Relaxed structures: Zn0.375Cd0.625Se/Zn0.375Cd0.625Se0.9375Te0.0625 on InP(001)

Each layer is strained to the substrate's lattice, and an alloy is one quasirandom cell.

Bulk Zn0.375Cd0.625Se0.9375Te0.0625, strained in its (001) plane (10 Cd, 15 Se, 1 Te and 6 Zn atoms), relaxed in r2SCAN+rVV10:
32
Lattice="8.3226 0 0 0 8.3226 0 0 0 12.1508" pbc="T T T"
Cd 4.161 4.228 0.73
Zn 8.302 4.203 0.718
Zn 0.003 8.278 0.686
Zn 4.167 8.281 0.682
Se 2.083 8.303 2.028
Se 6.246 8.301 2.03
Se 1.949 4.164 2.171
Se 6.357 4.167 2.173
Cd 2.023 2.02 3.725
Cd 6.285 2.03 3.702
Cd 2.021 6.287 3.719
Cd 6.286 6.279 3.705
Se 4.163 6.214 5.228
Se 4.166 2.113 5.272
Se 8.298 1.976 5.423
Se 8.303 6.337 5.378
Cd 4.26 8.302 6.808
Zn 8.238 8.291 6.833
Cd 0.001 4.182 6.907
Cd 4.162 4.193 6.91
Te 1.991 8.241 8.391
Se 6.356 8.201 8.397
Se 2.082 4.283 8.53
Se 6.242 4.264 8.526
Cd 6.291 2.031 9.917
Zn 6.282 6.269 9.94
Cd 2.051 2.139 10.025
Zn 2.05 6.215 10.033
Se 4.185 6.351 11.298
Se 8.306 6.228 11.416
Se 4.198 1.99 11.501
Se 8.299 2.091 11.612

A superlattice of the two layers (30 Cd, 47 Se, 1 Te and 18 Zn atoms), relaxed in r2SCAN:
96
Lattice="8.3226 0 0 0 8.3226 0 0 0 36.2608" pbc="T T T"
Zn 0.017 0.08 0.818
Cd 4.166 0.07 0.81
Cd 0.005 4.096 0.782
Cd 4.164 4.084 0.788
Se 1.974 0.135 2.288
Se 6.366 0.137 2.277
Se 2.083 4.037 2.401
Se 6.246 4.037 2.398
Zn 6.281 2.049 3.826
Zn 2.043 2.05 3.829
Cd 2.035 6.283 3.771
Cd 6.29 6.285 3.765
Se 4.162 1.96 5.131
Se -0.001 2.08 5.258
Se 4.163 6.342 5.297
Se 8.321 6.233 5.423
Zn 4.159 0.03 6.657
Zn 8.32 0.032 6.671
Cd 4.158 4.105 6.689
Zn 8.318 4.12 6.694
Se 2.079 0.013 8.007
Se 6.238 0.012 8.006
Se 1.958 4.16 8.151
Se 6.357 4.16 8.151
Cd 2.025 2.033 9.69
Cd 6.286 2.034 9.687
Cd 2.026 6.301 9.701
Cd 6.285 6.3 9.7
Se 4.156 2.079 11.211
Se 4.156 6.242 11.264
Se 8.314 1.962 11.355
Se 8.315 6.37 11.409
Cd 4.157 4.131 12.844
Cd 8.314 4.14 12.839
Cd 4.152 0.027 12.851
Zn 8.303 0.036 12.86
Se 1.953 0.109 14.32
Se 6.344 0.105 14.333
Se 2.074 4.06 14.454
Se 6.236 4.062 14.459
Zn 2.038 2.043 15.843
Zn 6.276 2.046 15.848
Cd 2.027 6.289 15.854
Cd 6.276 6.284 15.872
Se 4.152 1.954 17.148
Se 8.322 2.068 17.274
Se 4.145 6.357 17.397
Se 8.321 6.236 17.516
Zn 4.144 0.074 18.731
Zn 8.318 0.06 18.737
Zn 0.008 4.081 18.73
Cd 4.13 4.079 18.726
Se 2.069 0.065 20.086
Se 6.231 0.063 20.067
Se 1.949 4.107 20.215
Se 6.349 4.106 20.155
Cd 6.276 6.266 21.639
Cd 2.018 6.291 21.689
Cd 6.279 2.058 21.798
Cd 2.017 2.033 21.85
Se 4.167 6.214 23.21
Se 4.169 2.119 23.364
Se 8.286 6.341 23.356
Se 8.284 1.986 23.51
Cd 4.262 8.27 24.841
Cd 8.318 4.223 24.945
Zn 8.233 8.265 24.865
Cd 4.164 4.232 24.951
Te 1.989 8.235 26.426
Se 6.356 8.192 26.44
Se 2.081 4.274 26.568
Se 6.242 4.266 26.571
Cd 6.298 2.026 27.965
Zn 6.281 6.265 27.989
Cd 2.058 2.13 28.079
Zn 2.052 6.208 28.057
Se 4.185 6.335 29.328
Se 8.311 6.22 29.445
Se 4.208 1.983 29.565
Se 8.303 2.092 29.678
Cd 4.191 4.234 30.94
Zn 8.3 4.223 30.927
Zn 4.186 8.249 30.872
Zn 0.018 8.253 30.877
Se 2.098 8.246 32.211
Se 6.262 8.242 32.225
Se 1.963 4.213 32.361
Se 6.372 4.215 32.415
Cd 2.04 2.019 33.811
Cd 6.298 2.004 33.834
Cd 2.036 6.287 33.987
Cd 6.302 6.303 34.019
Se 4.162 2.07 35.365
Se 0.015 1.954 35.509
Se 4.16 6.244 35.544
Se 0.018 6.373 35.692
